Relaxed surfaces of CoNi2 (P63/mmc)

Miller indices refer to the conventional cell with roughly a = 2.5 Å, c = 12.2 Å. A slab's termination, or an adsorbate's site, needn't be the most stable one. Unless it was free, the lattice is the bulk crystal's, which may come from another functional.

A (0001) slab (2 Co and 4 Ni atoms, net moment 6.3 μB), relaxed in RPBE:
6
Lattice="2.5148 0 0 -1.2574 2.1779 0 0 0 24.2343" pbc="T T F"
Ni 1.257 0.726 7.026
Co 0 1.452 9.032
Ni 1.257 0.726 11.073
Ni 0 1.452 13.161
Co 1.257 0.726 15.202
Ni 0 1.452 17.208

A (0001) slab with O added as an adsorbate (14 Co, 28 Ni and 1 O atoms, net moment 44.7 μB), relaxed in RPBE with the first 21 atoms held:
43
Lattice="-1.2574 6.5336 0 -6.287 2.1779 0 0 0 24.2343" pbc="T T F"
Ni -1.257 0.726 5.776
Ni -5.03 2.904 5.776
Ni -2.515 2.904 5.776
Ni -6.287 5.082 5.776
Ni -3.772 5.082 5.776
Ni -1.257 5.082 5.776
Ni -5.03 7.26 5.776
Co -2.515 1.452 7.782
Co -6.287 3.63 7.782
Co -3.772 3.63 7.782
Co -1.257 3.63 7.782
Co -5.03 5.808 7.782
Co -2.515 5.808 7.782
Co -6.287 7.986 7.782
Ni -1.257 0.726 9.823
Ni -5.03 2.904 9.823
Ni -2.515 2.904 9.823
Ni -6.287 5.082 9.823
Ni -3.772 5.082 9.823
Ni -1.257 5.082 9.823
Ni -5.03 7.26 9.823
Ni -2.519 1.453 11.901
Ni -6.284 3.633 11.901
Ni -3.772 3.63 11.915
Ni -1.258 3.63 11.912
Ni -5.03 5.807 11.912
Ni -2.513 5.803 11.901
Ni -6.286 7.986 11.912
Co -1.257 0.726 13.893
Co -5.047 2.917 13.953
Co -2.517 2.882 13.953
Co -6.286 5.068 13.952
Co -3.752 5.09 13.953
Co -1.27 5.087 13.952
Co -5.019 7.267 13.952
Ni -3.772 3.63 15.933
Ni -1.266 3.666 15.926
Ni -5.057 5.782 15.926
Ni -6.251 7.975 15.926
Ni -2.546 1.461 16.037
Ni -6.263 3.652 16.037
Ni -2.507 5.776 16.037
O -1.257 0.726 17.162

A (0001) slab with O added as an adsorbate (14 Co, 28 Ni and 1 O atoms, net moment 44.6 μB), relaxed in RPBE with the first 21 atoms held:
43
Lattice="-1.2574 6.5336 0 -6.287 2.1779 0 0 0 24.2343" pbc="T T F"
Ni -1.257 0.726 5.776
Ni -5.03 2.904 5.776
Ni -2.515 2.904 5.776
Ni -6.287 5.082 5.776
Ni -3.772 5.082 5.776
Ni -1.257 5.082 5.776
Ni -5.03 7.26 5.776
Co -2.515 1.452 7.782
Co -6.287 3.63 7.782
Co -3.772 3.63 7.782
Co -1.257 3.63 7.782
Co -5.03 5.808 7.782
Co -2.515 5.808 7.782
Co -6.287 7.986 7.782
Ni -1.257 0.726 9.823
Ni -5.03 2.904 9.823
Ni -2.515 2.904 9.823
Ni -6.287 5.082 9.823
Ni -3.772 5.082 9.823
Ni -1.257 5.082 9.823
Ni -5.03 7.26 9.823
Ni -2.514 1.449 11.907
Ni -6.287 3.63 11.91
Ni -3.775 3.631 11.907
Ni -1.256 3.632 11.907
Ni -5.03 5.808 11.902
Ni -2.515 5.807 11.91
Ni -6.287 7.986 11.91
Co -1.254 0.724 13.947
Co -5.033 2.901 13.947
Co -2.515 2.904 13.934
Co -6.28 5.071 13.942
Co -3.767 5.093 13.942
Co -1.258 5.086 13.947
Co -5.042 7.259 13.942
Ni -2.557 1.467 15.924
Ni -1.249 3.586 15.924
Ni -3.738 3.659 15.924
Ni -5.03 5.808 15.922
Ni -6.295 3.644 16.04
Ni -2.523 5.793 16.04
Ni -6.27 7.986 16.04
O 0 0 17.196
